Relaxed point defects in InTaO4 (P2/c)

Each is one defect in a periodic cell, named by the atoms that it adds and removes. Nearby atoms may have rearranged, and its site needn't be the most stable one. Unless it was free, the lattice is the bulk crystal's, which may come from another functional.

O in place of one Ta atom (In16O65Ta15, charge -3), loosely relaxed in r2SCAN:
96
Lattice="9.6847 -5.7991 0.0074 -9.6847 -5.7991 -0.0074 0.2449 -5.7991 -10.3334" pbc="T T T"
O 8.714 -12.185 -10.156
O -5.571 -12.221 -10
O -0.822 -12.129 -10.002
O 4.013 -12.149 -10.041
O -0.706 -14.838 -9.847
O -5.893 -9.397 -9.792
O -1.048 -9.365 -9.816
O 3.816 -9.365 -9.815
In 2.62 -13.419 -9.09
Ta -4.61 -10.581 -9.058
In 2.58 -7.575 -9.068
In -2.198 -13.422 -9.01
Ta 5.028 -10.581 -9.034
Ta 0.21 -10.534 -9.043
In -2.17 -7.587 -9.007
O 0.121 -15.645 -8.945
O -3.394 -9.372 -8.271
O 1.467 -9.357 -8.278
O 6.316 -9.401 -8.303
O 1.117 -14.799 -8.221
O -3.599 -12.158 -8.058
O 5.978 -12.23 -8.095
O 1.259 -12.117 -8.086
O 1.383 -6.366 -7.908
O -0.878 -11.041 -7.468
O -5.7 -10.979 -7.43
O 3.95 -10.981 -7.41
O -1.022 -8.138 -7.287
O -6.006 -8.02 -7.256
O 3.793 -7.996 -7.266
O -1.177 -13.787 -7.189
O -1.148 -5.474 -7.161
In -7.243 -9.804 -6.582
Ta 0.112 -6.73 -6.578
Ta 0.173 -12.649 -6.518
In 7.408 -9.75 -6.459
In -2.24 -9.747 -6.478
In 2.53 -9.66 -6.455
Ta -4.738 -6.834 -6.459
Ta 4.986 -6.802 -6.437
O 1.376 -13.856 -5.696
O -3.469 -8.015 -5.693
O 6.215 -8.016 -5.658
O 1.179 -11.043 -5.552
O 1.358 -8.036 -5.632
O -3.673 -10.994 -5.495
O 5.958 -11.032 -5.505
O 1.154 -5.214 -5.461
O -0.938 -12.2 -4.934
O -5.797 -6.439 -4.831
O 3.917 -6.408 -4.828
O -1.169 -9.466 -4.657
O -6.002 -9.425 -4.721
O 3.698 -9.411 -4.65
O -0.849 -6.482 -4.693
O -1.168 -3.636 -4.643
Ta 0.131 -10.667 -3.902
Ta -4.758 -10.573 -3.884
Ta 4.929 -10.612 -3.876
In -7.214 -7.742 -3.887
In -2.295 -7.745 -3.87
In 2.449 -7.673 -3.888
In 7.414 -7.669 -3.867
Ta 0.049 -4.857 -3.861
O 1.341 -9.435 -3.121
O 6.161 -9.411 -3.102
O 1.344 -3.663 -3.095
O 1.038 -12.268 -3.045
O -3.509 -9.424 -3.049
O -3.715 -6.439 -2.934
O 5.941 -6.411 -2.925
O 1.128 -6.391 -2.83
O -0.989 -11.018 -2.302
O -5.789 -5.233 -2.252
O 3.848 -5.19 -2.263
O -1.003 -5.236 -2.209
O -6.037 -8.015 -2.071
O 3.642 -8.013 -2.091
O -1.182 -2.227 -2.125
O -1.201 -8.052 -2.04
In 2.447 -9.747 -1.296
Ta -4.773 -6.829 -1.304
Ta 0.014 -6.828 -1.252
Ta 4.875 -6.8 -1.316
In -2.355 -3.85 -1.307
In 2.421 -3.935 -1.273
In -2.274 -9.802 -1.192
Ta 0.054 -0.91 -1.166
O 1.342 -7.984 -0.567
O -8.419 -5.412 -0.571
O -3.509 -8.022 -0.513
O 6.061 -7.997 -0.48
O 1.212 -2.307 -0.472
O -3.773 -5.183 -0.347
O 1.053 -5.227 -0.292
O 5.876 -5.18 -0.329

O in place of one Ta atom (In16O65Ta15, charge -5), loosely relaxed in r2SCAN:
96
Lattice="9.6847 -5.7991 0.0074 -9.6847 -5.7991 -0.0074 0.2449 -5.7991 -10.3334" pbc="T T T"
O 8.678 -12.151 -10.164
O -5.612 -12.196 -10.002
O 4.036 -12.195 -10.042
O -0.954 -11.992 -9.992
O -5.812 -9.395 -9.886
O 3.797 -9.42 -9.823
O -1.018 -9.321 -9.778
In -2.196 -13.471 -9.067
In 2.616 -13.478 -9.134
Ta -4.639 -10.597 -9.052
Ta 5.059 -10.607 -9.065
In 2.603 -7.639 -9.102
Ta 0.199 -10.572 -9.031
In -2.151 -7.585 -9.004
O 1.24 -14.989 -8.759
O -3.378 -9.405 -8.295
O 1.494 -9.398 -8.298
O 6.327 -9.43 -8.316
O -3.628 -12.199 -8.079
O 1.26 -12.185 -8.107
O 5.997 -12.223 -8.107
O 1.384 -6.464 -7.971
O -0.824 -11.071 -7.437
O -5.703 -10.96 -7.407
O 3.959 -10.983 -7.42
O 0.982 -14.733 -7.345
O -1.05 -8.091 -7.256
O -5.982 -8.013 -7.253
O 3.802 -8.015 -7.275
O -1.041 -5.377 -7.288
O -1.301 -13.719 -7.192
Ta 0.141 -6.676 -6.615
Ta 0.26 -12.818 -6.541
In -2.22 -9.789 -6.522
In 2.509 -9.671 -6.456
In 7.47 -9.749 -6.462
Ta -4.761 -6.805 -6.472
Ta 4.998 -6.831 -6.441
In -7.118 -9.77 -6.349
O -3.496 -8.038 -5.766
O 1.344 -8.049 -5.658
O 1.181 -11.084 -5.584
O 6.192 -8.039 -5.622
O -3.675 -11.011 -5.508
O 5.99 -11.018 -5.511
O 1.413 -13.76 -5.382
O 1.21 -5.3 -5.393
O -0.912 -12.262 -4.94
O -5.772 -6.43 -4.828
O -0.916 -6.431 -4.794
O 3.899 -6.413 -4.842
O -1.192 -9.505 -4.711
O 3.706 -9.401 -4.676
O -5.94 -9.388 -4.612
O -1.146 -3.679 -4.622
Ta 0.102 -10.711 -3.96
In -2.348 -7.721 -4.01
Ta -4.723 -10.63 -3.862
Ta 4.938 -10.587 -3.891
In 2.381 -7.662 -3.884
In 7.469 -7.71 -3.857
Ta 0.054 -4.948 -3.793
In -7.166 -7.687 -3.721
O 1.342 -9.488 -3.183
O -3.513 -9.435 -3.076
O 6.175 -9.431 -3.072
O 1.352 -3.718 -3.067
O 1.03 -12.241 -2.983
O -3.757 -6.454 -2.962
O 5.962 -6.443 -2.932
O 1.028 -6.467 -2.818
O -1.198 -8.053 -2.364
O -1.03 -11.063 -2.349
O -5.837 -5.227 -2.305
O 3.848 -5.232 -2.258
O -1.044 -5.312 -2.177
O 3.679 -8.037 -2.148
O -1.168 -2.263 -2.093
O -6.063 -8.043 -1.983
In -2.269 -9.752 -1.268
In 2.411 -9.753 -1.329
Ta -4.791 -6.796 -1.312
Ta 4.88 -6.841 -1.322
In -2.32 -3.888 -1.265
In 2.366 -4.034 -1.249
Ta 0.038 -0.886 -1.152
Ta -0.176 -7.042 -1.143
O 1.411 -7.96 -0.703
O -3.647 -8.031 -0.528
O 6.085 -8.01 -0.482
O -8.456 -5.384 -0.541
O 1.205 -2.311 -0.498
O -3.794 -5.193 -0.361
O 5.871 -5.179 -0.367
O 1.005 -5.322 -0.277
O -1.084 -8.636 -0.006

O in place of one Ta atom (In16O65Ta15, charge +2, atomic moments summing to 2.4 μB), loosely relaxed in r2SCAN:
96
Lattice="9.6847 -5.7991 0.0074 -9.6847 -5.7991 -0.0074 0.2449 -5.7991 -10.3334" pbc="T T T"
O 8.735 -12.218 -10.202
O -5.654 -12.193 -10.021
O -0.806 -12.174 -10.016
O 4.094 -12.146 -10.031
O -0.659 -15.019 -9.761
O -5.946 -9.372 -9.769
O -1.026 -9.378 -9.82
O 3.859 -9.389 -9.838
O 0.222 -15.776 -9.056
In 2.663 -13.346 -9.095
In 2.664 -7.7 -9.074
In -2.234 -13.344 -8.991
Ta -4.672 -10.58 -9.039
Ta 0.215 -10.577 -9.044
Ta 5.101 -10.577 -9.049
In -2.238 -7.7 -9.015
O 1.098 -15.024 -8.34
O 1.455 -9.379 -8.265
O 6.375 -9.368 -8.318
O -3.431 -9.389 -8.25
O 1.234 -12.174 -8.071
O 6.092 -12.186 -8.06
O -3.662 -12.144 -8.05
O 1.377 -6.418 -7.882
O -5.775 -11.009 -7.426
O -0.884 -11.021 -7.44
O 4.004 -11.004 -7.448
O -1.058 -5.436 -7.412
O -5.994 -8.014 -7.272
O -1.117 -13.808 -7.223
O -1.093 -8.021 -7.238
O 3.74 -8.011 -7.248
Ta 0.147 -12.609 -6.463
In -7.152 -9.76 -6.472
In -2.293 -9.765 -6.46
In 2.597 -9.746 -6.473
In 7.376 -9.719 -6.458
Ta -4.71 -6.831 -6.47
Ta 4.954 -6.804 -6.433
Ta 0.098 -6.858 -6.344
O 1.381 -13.85 -5.721
O -3.469 -8.03 -5.688
O 1.4 -8.035 -5.653
O 6.197 -8.018 -5.686
O -3.689 -11.022 -5.492
O 1.176 -11.012 -5.516
O 6.001 -11.033 -5.498
O 1.072 -5.188 -5.534
O -5.774 -6.405 -4.86
O -0.922 -12.191 -4.839
O -0.942 -6.432 -4.755
O 3.886 -6.386 -4.827
O -5.995 -9.408 -4.683
O -1.141 -9.387 -4.671
O 3.701 -9.4 -4.655
O -1.171 -3.606 -4.661
Ta -4.75 -10.587 -3.879
Ta 0.116 -10.576 -3.91
Ta 4.935 -10.603 -3.871
In -7.136 -7.711 -3.912
In 7.338 -7.683 -3.899
In -2.365 -7.713 -3.848
In 2.533 -7.685 -3.842
Ta 0.065 -4.778 -3.844
O -3.506 -9.408 -3.078
O 1.355 -9.406 -3.091
O 6.169 -9.4 -3.09
O 1.327 -3.589 -3.089
O 1.13 -12.227 -2.992
O -3.727 -6.405 -2.9
O 1.109 -6.39 -2.913
O 5.98 -6.387 -2.919
O -5.817 -5.235 -2.253
O 3.871 -5.224 -2.259
O -0.893 -10.988 -2.227
O -0.991 -5.21 -2.237
O -6.03 -8.03 -2.072
O 3.671 -8.02 -2.054
O -1.216 -2.233 -2.093
O -1.196 -8.05 -2.033
Ta 0.088 -1.055 -1.402
In -2.346 -9.762 -1.287
In 2.487 -9.724 -1.284
Ta -4.789 -6.834 -1.289
Ta 0.037 -6.809 -1.291
Ta 4.913 -6.803 -1.311
In 2.476 -3.966 -1.296
In -2.412 -3.946 -1.278
O -3.503 -8.016 -0.489
O 1.303 -8.006 -0.531
O 6.127 -8.011 -0.498
O 1.276 -2.231 -0.518
O -8.44 -5.443 -0.339
O -3.818 -5.206 -0.305
O 1.068 -5.222 -0.313
O 5.957 -5.207 -0.327

O in place of one Ta atom (In16O65Ta15, charge -2, atomic moments summing to 0.9 μB), loosely relaxed in r2SCAN:
96
Lattice="9.6847 -5.7991 0.0074 -9.6847 -5.7991 -0.0074 0.2449 -5.7991 -10.3334" pbc="T T T"
O -0.946 -6.437 -10.134
O -5.58 -12.211 -10.004
O -0.815 -12.184 -9.997
O 4.032 -12.136 -10.04
O -0.685 -15.009 -9.755
O -5.918 -9.38 -9.782
O -1.046 -9.397 -9.815
O 3.83 -9.37 -9.825
In 2.646 -13.384 -9.094
Ta -4.627 -10.571 -9.061
In 2.605 -7.611 -9.072
O 0.208 -15.792 -9.041
In -2.228 -13.384 -8.993
Ta 0.208 -10.564 -9.043
Ta 5.043 -10.571 -9.026
In -2.189 -7.613 -9.016
O 1.108 -15.006 -8.329
O -3.412 -9.37 -8.265
O 1.463 -9.396 -8.275
O 6.336 -9.38 -8.308
O 1.234 -12.182 -8.09
O 5.995 -12.213 -8.085
O -3.615 -12.136 -8.049
O 1.364 -6.434 -7.95
O -0.884 -11.034 -7.456
O -5.723 -10.987 -7.434
O 3.951 -10.98 -7.418
O -1.067 -8.096 -7.269
O -6.017 -8.021 -7.268
O 3.803 -8.007 -7.256
O -1.132 -13.793 -7.23
O -1.051 -5.37 -7.187
Ta 0.123 -6.719 -6.598
Ta 0.148 -12.608 -6.479
In -7.171 -9.798 -6.495
In -2.248 -9.726 -6.47
Ta -4.741 -6.825 -6.458
In 2.53 -9.654 -6.446
In 7.401 -9.74 -6.446
Ta 4.984 -6.801 -6.431
O 1.365 -13.867 -5.741
O -3.485 -8.007 -5.691
O 6.229 -8.004 -5.662
O 1.363 -8.026 -5.638
O -3.681 -10.984 -5.496
O 1.169 -11.031 -5.537
O 5.962 -11.033 -5.505
O 1.17 -5.213 -5.466
O -0.96 -12.189 -4.91
O -5.806 -6.426 -4.839
O 3.909 -6.389 -4.831
O -5.994 -9.391 -4.687
O -0.87 -6.446 -4.713
O -1.171 -9.444 -4.648
O 3.701 -9.406 -4.645
O -1.158 -3.611 -4.644
Ta -4.758 -10.571 -3.882
Ta 0.124 -10.644 -3.882
Ta 4.929 -10.611 -3.874
In -7.222 -7.716 -3.886
In -2.289 -7.717 -3.877
In 2.454 -7.67 -3.899
Ta 0.047 -4.845 -3.872
In 7.405 -7.67 -3.848
O -3.521 -9.39 -3.078
O 1.331 -9.411 -3.111
O 6.157 -9.407 -3.104
O 1.344 -3.645 -3.108
O 1.041 -12.247 -3.042
O -3.707 -6.428 -2.923
O 5.946 -6.389 -2.917
O 1.131 -6.391 -2.845
O -1 -11.011 -2.287
O 3.852 -5.186 -2.258
O -5.789 -5.233 -2.248
O -0.998 -5.233 -2.217
O -6.029 -8.005 -2.068
O 3.627 -8.005 -2.083
O -1.193 -2.227 -2.114
O -1.195 -8.069 -2.01
In -2.349 -9.794 -1.269
In 2.454 -9.739 -1.301
Ta -4.773 -6.823 -1.303
Ta 0.024 -6.808 -1.275
Ta 4.872 -6.801 -1.317
In -2.359 -3.856 -1.309
In 2.419 -3.927 -1.284
Ta 0.047 -0.919 -1.156
O 1.223 -11.17 -0.567
O -3.496 -8.021 -0.492
O 1.303 -7.995 -0.523
O 6.053 -8.008 -0.491
O 1.238 -2.297 -0.485
O -3.778 -5.181 -0.335
O 1.055 -5.235 -0.299
O 5.895 -5.188 -0.32

O in place of one Ta atom (In16O65Ta15, charge -4, atomic moments summing to 0.9 μB), loosely relaxed in r2SCAN:
96
Lattice="9.6847 -5.7991 0.0074 -9.6847 -5.7991 -0.0074 0.2449 -5.7991 -10.3334" pbc="T T T"
O -1.006 -6.479 -10.182
O -5.597 -12.188 -10.003
O -0.795 -12.162 -9.993
O 4.006 -12.179 -10.028
O -1.055 -14.983 -9.947
O -5.922 -9.402 -9.795
O -1.066 -9.382 -9.827
O 3.813 -9.379 -9.812
In -2.242 -13.392 -9.052
In 2.583 -7.565 -9.076
O -0.515 -15.759 -8.959
In 2.625 -13.459 -9.042
Ta -4.638 -10.57 -9.038
Ta 5.037 -10.59 -9.038
Ta 0.218 -10.523 -9.035
In -2.177 -7.634 -8.983
O 6.287 -9.381 -8.302
O 1.463 -9.307 -8.302
O -3.389 -9.395 -8.249
O -3.63 -12.155 -8.068
O 6.025 -12.202 -8.107
O 1.373 -11.98 -8.121
O 1.352 -6.382 -7.938
O 1.26 -14.442 -7.81
O -0.828 -11.082 -7.48
O -5.715 -10.966 -7.415
O 3.99 -10.971 -7.401
O -1.001 -8.176 -7.282
O 3.789 -7.991 -7.27
O -1.218 -13.738 -7.228
O -5.852 -8.005 -7.226
O -1.179 -5.537 -7.114
Ta 0.342 -12.812 -6.657
Ta 0.134 -6.75 -6.579
In -2.193 -9.8 -6.474
In -7.217 -9.72 -6.516
In 2.531 -9.684 -6.489
In 7.458 -9.714 -6.51
Ta -4.662 -6.802 -6.441
Ta 4.984 -6.809 -6.436
O 1.377 -8.065 -5.653
O -3.395 -7.998 -5.7
O 6.212 -8.008 -5.656
O 1.23 -11.098 -5.597
O 1.379 -13.835 -5.45
O -3.666 -11.008 -5.496
O 6.012 -10.979 -5.493
O 1.178 -5.228 -5.462
O -0.859 -12.255 -4.983
O -5.735 -6.427 -4.816
O 3.91 -6.414 -4.824
O -1.154 -9.485 -4.655
O -5.978 -9.412 -4.688
O 3.714 -9.403 -4.677
O -0.802 -6.492 -4.676
O -1.146 -3.645 -4.67
Ta 0.146 -10.748 -3.981
Ta -4.77 -10.605 -3.89
Ta 4.953 -10.581 -3.89
In -2.267 -7.729 -3.885
In 2.435 -7.707 -3.9
In 7.466 -7.643 -3.896
Ta 0.075 -4.844 -3.867
In -7.15 -7.695 -3.804
O 1.331 -9.465 -3.16
O -3.523 -9.407 -3.105
O 6.168 -9.378 -3.1
O 1.365 -3.678 -3.068
O 1.088 -12.232 -2.991
O -3.696 -6.41 -2.931
O 5.948 -6.42 -2.912
O 1.157 -6.4 -2.826
O -1.011 -11.068 -2.36
O -5.798 -5.201 -2.268
O 3.853 -5.193 -2.258
O -1.002 -5.232 -2.23
O 3.61 -8.016 -2.088
O -1.165 -2.247 -2.149
O -6.022 -8.004 -2.037
O -1.205 -8.039 -2.047
In -2.359 -9.836 -1.342
In 2.399 -9.747 -1.313
Ta -4.768 -6.774 -1.31
Ta 0.021 -6.813 -1.271
Ta 4.86 -6.82 -1.308
In 2.424 -3.935 -1.259
In -2.349 -3.838 -1.321
Ta 0.037 -0.893 -1.163
O 1.176 -11.146 -0.518
O -3.558 -8.001 -0.548
O 1.268 -8.018 -0.518
O 6.035 -8.021 -0.476
O 1.236 -2.273 -0.494
O -3.777 -5.171 -0.331
O 1.037 -5.214 -0.316
O 5.856 -5.196 -0.347

O in place of one In atom (In15O65Ta16, charge +1, atomic moments summing to 1.7 μB), loosely relaxed in r2SCAN:
96
Lattice="9.6847 -5.7991 0.0074 -9.6847 -5.7991 -0.0074 0.2449 -5.7991 -10.3334" pbc="T T T"
O 4.187 -11.973 -10.169
O -5.628 -12.206 -10.001
O -0.722 -12.195 -9.954
O -0.845 -6.445 -10.039
O -5.748 -9.405 -9.862
O -1.022 -9.352 -9.871
O -1.081 -15.219 -9.839
O 3.828 -9.317 -9.831
Ta 0.204 -10.528 -9.18
Ta 0.192 -16.414 -9.065
In -2.165 -13.457 -9.066
Ta -4.624 -10.583 -9.063
In 2.608 -7.648 -9.056
Ta 5.035 -10.48 -8.977
In -2.261 -7.652 -9.047
O 2.663 -13.111 -8.344
O 1.484 -9.452 -8.288
O -3.342 -9.399 -8.264
O 1.357 -15.314 -8.198
O 6.323 -9.347 -8.237
O -3.555 -12.211 -8.068
O 6.017 -12.179 -8.082
O 1.179 -6.453 -8.084
O 1.698 -12.279 -7.927
O -0.639 -11.1 -7.483
O -5.679 -10.986 -7.43
O 3.99 -10.917 -7.393
O -0.94 -5.284 -7.448
O -1.03 -13.797 -7.258
O 3.484 -13.571 -7.343
O -1.105 -8.069 -7.259
O 3.748 -7.997 -7.254
In -7.188 -9.812 -6.511
In -2.218 -9.773 -6.499
In 7.479 -9.705 -6.467
Ta 0.103 -6.824 -6.47
Ta 5.02 -6.819 -6.492
In 2.524 -9.69 -6.443
Ta -4.589 -6.63 -6.386
Ta 0.108 -12.62 -6.319
O 1.379 -13.853 -5.663
O -3.511 -8.006 -5.724
O 1.352 -8.028 -5.677
O 6.24 -8.036 -5.692
O -3.631 -11.018 -5.531
O 1.168 -11.03 -5.46
O 6.025 -10.997 -5.491
O 1.14 -5.266 -5.49
O -0.977 -6.408 -4.852
O 3.932 -6.387 -4.866
O -0.963 -12.24 -4.822
O -5.972 -9.361 -4.791
O -5.81 -6.36 -4.848
O -1.149 -9.437 -4.68
O 3.672 -9.385 -4.657
O -1.14 -3.595 -4.671
Ta -4.76 -10.567 -3.961
In -7.179 -7.698 -3.889
In -2.348 -7.685 -3.882
In 7.325 -7.733 -3.872
In 2.496 -7.644 -3.908
Ta 0.075 -4.819 -3.856
Ta 0.127 -10.563 -3.818
Ta 4.833 -10.598 -3.787
O -3.528 -9.387 -3.127
O 1.347 -9.381 -3.076
O 6.114 -9.386 -3.096
O 1.349 -3.624 -3.117
O 5.987 -6.376 -2.958
O 1.083 -12.213 -2.935
O -3.782 -6.393 -2.933
O 1.105 -6.403 -2.922
O -0.994 -11.016 -2.251
O -1.009 -5.203 -2.276
O 3.883 -5.202 -2.338
O -5.876 -5.169 -2.212
O -6.047 -8.003 -2.101
O -1.251 -7.998 -2.088
O 3.622 -8.012 -2.106
O -1.217 -2.241 -2.098
Ta 4.911 -6.86 -1.42
In -2.391 -9.712 -1.326
Ta 0.071 -6.865 -1.288
Ta -4.805 -6.819 -1.273
In -2.417 -3.957 -1.332
In 2.498 -3.943 -1.319
Ta 0.016 -1.042 -1.296
In 2.425 -9.661 -1.15
O 1.172 -8.092 -0.581
O -3.588 -8.041 -0.509
O 6.116 -8.023 -0.548
O 1.254 -2.255 -0.525
O 1.084 -5.212 -0.367
O 1.039 -11.064 -0.324
O -3.745 -5.26 -0.338
O 5.865 -5.231 -0.28

O in place of one In atom (In15O65Ta16, charge -1), loosely relaxed in r2SCAN:
96
Lattice="9.6847 -5.7991 0.0074 -9.6847 -5.7991 -0.0074 0.2449 -5.7991 -10.3334" pbc="T T T"
O 4.11 -12.079 -10.11
O -5.62 -12.213 -10.001
O -0.75 -12.222 -9.953
O -0.802 -6.456 -10.03
O -1.026 -15.199 -9.856
O 3.834 -9.356 -9.855
O -5.759 -9.428 -9.845
O -0.994 -9.406 -9.835
Ta 0.207 -16.405 -9.07
In -2.195 -13.51 -9.063
Ta -4.612 -10.587 -9.061
Ta 0.23 -10.6 -9.11
Ta 5.04 -10.612 -9.121
In 2.632 -7.677 -9.069
In -2.21 -7.677 -9.04
O 2.64 -12.998 -8.315
O -3.34 -9.408 -8.257
O 1.475 -9.42 -8.297
O 6.321 -9.427 -8.294
O 1.352 -15.317 -8.187
O -3.573 -12.23 -8.075
O 6.033 -12.228 -8.098
O 1.21 -6.458 -8.091
O 1.452 -12.202 -7.87
O -0.925 -5.282 -7.457
O -0.736 -11.07 -7.441
O -5.674 -10.976 -7.422
O 4.043 -10.904 -7.404
O 3.739 -7.989 -7.251
O -1.073 -13.817 -7.239
O 3.414 -13.515 -7.228
O -1.085 -8.054 -7.239
In -2.225 -9.769 -6.483
In -7.157 -9.739 -6.524
In 2.544 -9.729 -6.474
In 7.423 -9.737 -6.488
Ta 0.145 -6.811 -6.477
Ta 5.004 -6.818 -6.485
Ta 0.123 -12.661 -6.361
Ta -4.658 -6.656 -6.445
O -3.52 -8 -5.75
O 1.374 -8.024 -5.676
O 6.222 -8.036 -5.687
O 1.338 -13.87 -5.607
O -3.639 -11.024 -5.52
O 1.173 -11.025 -5.459
O 6.006 -11.013 -5.486
O 1.146 -5.235 -5.506
O -0.964 -6.395 -4.863
O 3.921 -6.393 -4.865
O -0.955 -12.2 -4.822
O -5.973 -9.383 -4.758
O -5.793 -6.374 -4.828
O -1.146 -9.408 -4.669
O 3.683 -9.395 -4.678
O -1.166 -3.599 -4.679
Ta -4.745 -10.6 -3.921
In -7.16 -7.703 -3.877
In -2.356 -7.671 -3.913
In 2.514 -7.661 -3.88
In 7.317 -7.685 -3.87
Ta 0.068 -4.808 -3.875
Ta 0.124 -10.573 -3.849
Ta 4.867 -10.585 -3.82
O -3.526 -9.373 -3.147
O 1.36 -9.401 -3.086
O 6.146 -9.395 -3.102
O 1.335 -3.619 -3.109
O 1.107 -12.213 -2.936
O -3.767 -6.391 -2.939
O 1.094 -6.4 -2.936
O 5.964 -6.359 -2.942
O -0.969 -11.014 -2.258
O -1.01 -5.189 -2.28
O 3.859 -5.194 -2.31
O -5.851 -5.171 -2.223
O -6.042 -8.005 -2.087
O -1.254 -7.984 -2.115
O 3.658 -8.001 -2.114
O -1.204 -2.222 -2.099
In -2.37 -9.708 -1.342
Ta 0.057 -6.855 -1.288
Ta -4.801 -6.805 -1.288
Ta 4.874 -6.797 -1.279
In 2.469 -3.952 -1.311
In -2.398 -3.923 -1.313
Ta 0.035 -1.022 -1.304
In 2.458 -9.628 -1.173
O 1.163 -8.092 -0.613
O -3.572 -8.013 -0.535
O 6.132 -8.011 -0.515
O 1.273 -2.24 -0.54
O 1.059 -5.22 -0.357
O 5.968 -5.181 -0.368
O 1.063 -11.047 -0.336
O -3.743 -5.243 -0.345

O in place of one In atom (In15O65Ta16, charge -3), loosely relaxed in r2SCAN:
96
Lattice="9.6847 -5.7991 0.0074 -9.6847 -5.7991 -0.0074 0.2449 -5.7991 -10.3334" pbc="T T T"
O -0.96 -12.114 -10.154
O -5.637 -12.219 -9.987
O 4.121 -12.145 -10.037
O -0.797 -6.443 -10.02
O -1.016 -15.18 -9.855
O -5.782 -9.444 -9.85
O -0.964 -9.427 -9.799
O 3.822 -9.408 -9.823
Ta 0.228 -16.381 -9.057
In -2.184 -13.486 -9.056
Ta 5.055 -10.653 -9.068
In 2.637 -7.691 -9.057
Ta 0.263 -10.675 -9.04
Ta -4.63 -10.576 -9.036
In -2.18 -7.704 -9.027
O 0.74 -12.678 -8.536
O -3.335 -9.418 -8.251
O 6.315 -9.411 -8.301
O 1.44 -9.34 -8.284
O 1.393 -15.295 -8.214
O -3.591 -12.233 -8.066
O 6.107 -12.201 -8.086
O 1.23 -6.43 -8.105
O 1.664 -11.885 -7.724
O -5.693 -11.022 -7.417
O -0.833 -10.996 -7.403
O 4.079 -10.933 -7.357
O -0.892 -5.246 -7.448
O -1.163 -13.812 -7.183
O -1.058 -8.022 -7.221
O 3.755 -8.005 -7.242
O -5.817 -8.068 -7.119
Ta 0.175 -12.604 -6.483
In -7.085 -9.654 -6.545
In 2.567 -9.717 -6.476
In 7.398 -9.738 -6.476
Ta -4.7 -6.812 -6.483
Ta 0.176 -6.787 -6.484
Ta 5.004 -6.816 -6.466
In -2.251 -9.723 -6.439
O 1.381 -13.809 -5.662
O -3.398 -7.985 -5.68
O 1.405 -7.997 -5.675
O 6.199 -8.032 -5.642
O -3.655 -11.022 -5.502
O 1.185 -10.991 -5.451
O 1.192 -5.184 -5.537
O 6.061 -10.999 -5.42
O -0.908 -12.213 -4.858
O -0.902 -6.382 -4.864
O -5.755 -6.391 -4.821
O 3.925 -6.411 -4.836
O 3.699 -9.395 -4.665
O -1.14 -3.585 -4.675
O -6.003 -9.433 -4.648
O -1.135 -9.404 -4.64
Ta -4.744 -10.621 -3.879
Ta 0.113 -10.6 -3.858
Ta 4.934 -10.584 -3.854
In -7.15 -7.683 -3.89
In 2.519 -7.683 -3.862
In 7.358 -7.681 -3.865
In -2.333 -7.63 -3.9
Ta 0.108 -4.784 -3.912
O -3.521 -9.384 -3.13
O 1.361 -9.423 -3.096
O 6.174 -9.393 -3.055
O 1.345 -3.595 -3.097
O 1.108 -12.22 -2.924
O -3.743 -6.384 -2.899
O 1.112 -6.383 -2.948
O 5.973 -6.384 -2.91
O -0.988 -11.032 -2.256
O -0.999 -5.185 -2.339
O 3.867 -5.217 -2.253
O -5.846 -5.186 -2.24
O -6.049 -8.004 -2.072
O -1.246 -8.001 -2.136
O 3.661 -8.003 -2.093
O -1.191 -2.233 -2.076
In -2.378 -9.703 -1.329
Ta -4.816 -6.787 -1.28
Ta 0.031 -6.822 -1.309
In -2.353 -3.973 -1.262
In 2.469 -3.949 -1.297
Ta 0.038 -1.021 -1.289
In 2.461 -9.64 -1.193
Ta 4.877 -6.817 -1.231
O 1.142 -8.084 -0.67
O -3.589 -8.012 -0.53
O 6.151 -8.028 -0.497
O 1.288 -2.226 -0.539
O 1.047 -5.215 -0.355
O 5.961 -5.192 -0.353
O 1.057 -11.032 -0.342
O -3.792 -5.225 -0.331
